Relaxed structures: WSTe on SnS

In the stack, the two sheets are strained by up to about 3% to share a cell.

The stack (S34Sn18Te16W16), relaxed in r2SCAN+rVV10:
84
Lattice="11.7523 0 0 0 13.2219 0 0 0 23.9411" pbc="T T F"
Sn 1.958 2.429 7.007
Sn 5.873 2.426 7.021
Sn 9.796 2.424 7.014
Sn 1.952 6.837 7.013
Sn 5.878 6.832 7.019
Sn 9.795 6.833 7.002
Sn 1.953 11.238 7.01
Sn 5.877 11.24 7.014
Sn 9.797 11.249 7.009
S 3.917 4.188 7.399
S 7.836 4.178 7.384
S 11.75 4.178 7.405
S 3.92 8.584 7.402
S 7.835 8.592 7.381
S 11.746 8.592 7.404
S 0.008 12.997 7.417
S 3.916 12.994 7.361
S 7.83 12.999 7.405
S 1.961 1.993 9.554
S 5.866 1.985 9.579
S 9.798 1.976 9.571
S 1.941 6.401 9.565
S 5.892 6.389 9.576
S 9.795 6.388 9.552
S 1.957 10.788 9.566
S 5.873 10.793 9.577
S 9.799 10.829 9.556
Sn 3.905 0.205 9.9
Sn 7.834 0.22 9.948
Sn 3.908 4.646 9.936
Sn 7.849 4.611 9.925
Sn 11.747 4.622 9.944
Sn 3.91 9.022 9.946
Sn 7.856 9.044 9.92
Sn 11.739 9.04 9.941
Sn 0.01 0.224 9.958
Te 4.236 0.175 13.598
Te 10.101 0.169 13.561
Te 1.292 1.823 13.554
Te 7.168 1.827 13.564
Te 4.233 3.462 13.58
Te 10.1 3.476 13.553
Te 1.302 5.129 13.564
Te 7.156 5.138 13.587
Te 4.234 6.778 13.561
Te 10.106 6.782 13.554
Te 1.306 8.433 13.561
Te 7.152 8.428 13.588
Te 4.233 10.099 13.576
Te 10.102 10.085 13.558
Te 1.296 11.739 13.553
Te 7.166 11.731 13.566
W 0.304 0.17 15.453
W 6.194 0.171 15.471
W 3.233 1.825 15.478
W 9.118 1.826 15.46
W 0.299 3.475 15.453
W 6.181 3.471 15.475
W 3.246 5.128 15.466
W 9.122 5.13 15.46
W 0.307 6.783 15.456
W 6.169 6.781 15.485
W 3.245 8.433 15.463
W 9.119 8.432 15.46
W 0.304 10.085 15.453
W 6.179 10.091 15.478
W 3.236 11.74 15.475
W 9.118 11.737 15.461
S 4.236 0.171 16.948
S 10.111 0.171 16.932
S 1.28 1.824 16.939
S 7.178 1.823 16.949
S 10.11 3.476 16.936
S 1.292 5.127 16.932
S 7.176 5.127 16.947
S 4.221 6.781 16.949
S 10.114 6.783 16.934
S 1.294 8.436 16.935
S 7.174 8.436 16.95
S 4.226 10.086 16.949
S 10.112 10.084 16.936
S 1.284 11.739 16.936
S 7.179 11.739 16.948
S 4.23 3.475 16.951
